Relaxed crystal structures

Hf2ZrSe6 (P-3m1), relaxed in r2SCAN+D4:
{"group": "P-3m1", "cell": {"a": 3.772, "c": 18.867}, "sites": [["Zr", "1a", 0, 0, 0], ["Hf", "2c", 0, 0, 0.3333], ["Se", "2d", "1/3", "2/3", 0.0835], ["Se", "2d", "1/3", "2/3", 0.4154], ["Se", "2d", "1/3", "2/3", 0.7489]]}

Hf2TiS6 (P-3m1), relaxed in r2SCAN+D4:
{"group": "P-3m1", "cell": {"a": 3.572, "c": 17.693}, "sites": [["Ti", "1a", 0, 0, 0], ["Hf", "2c", 0, 0, 0.3303], ["S", "2d", "1/3", "2/3", 0.0756], ["S", "2d", "1/3", "2/3", 0.4129], ["S", "2d", "1/3", "2/3", 0.7524]]}

Y4As2Se3 (P-3m1), relaxed in r2SCAN+D4:
{"group": "P-3m1", "cell": {"a": 4.139, "c": 16.345}, "sites": [["Y", "2d", "1/3", "2/3", 0.1127], ["Y", "2c", 0, 0, 0.3191], ["Se", "1a", 0, 0, 0], ["Se", "2d", "1/3", "2/3", 0.4016], ["As", "2d", "1/3", "2/3", 0.7976]]}

HfZr2Se6 (P-3m1), relaxed in r2SCAN+D4:
{"group": "P-3m1", "cell": {"a": 3.784, "c": 18.828}, "sites": [["Hf", "1a", 0, 0, 0], ["Zr", "2c", 0, 0, 0.3334], ["Se", "2d", "1/3", "2/3", 0.0821], ["Se", "2d", "1/3", "2/3", 0.4168], ["Se", "2d", "1/3", "2/3", 0.75]]}

Hf2ZrSe6 (P-31m), relaxed in r2SCAN+D4:
{"group": "P-31m", "cell": {"a": 6.534, "c": 6.289}, "sites": [["Zr", "1a", 0, 0, 0], ["Hf", "2c", "1/3", "2/3", 0], ["Se", "6k", 0.336, 0, 0.2478]]}

Hf2ZrSe6 (P-3m1), relaxed in r2SCAN+D4:
{"group": "P-3m1", "cell": {"a": 3.774, "c": 19.337}, "sites": [["Zr", "1a", 0, 0, 0], ["Hf", "2d", "1/3", "2/3", 0.3334], ["Se", "2d", "1/3", "2/3", 0.0814], ["Se", "2c", 0, 0, 0.2533], ["Se", "2d", "1/3", "2/3", 0.5864]]}
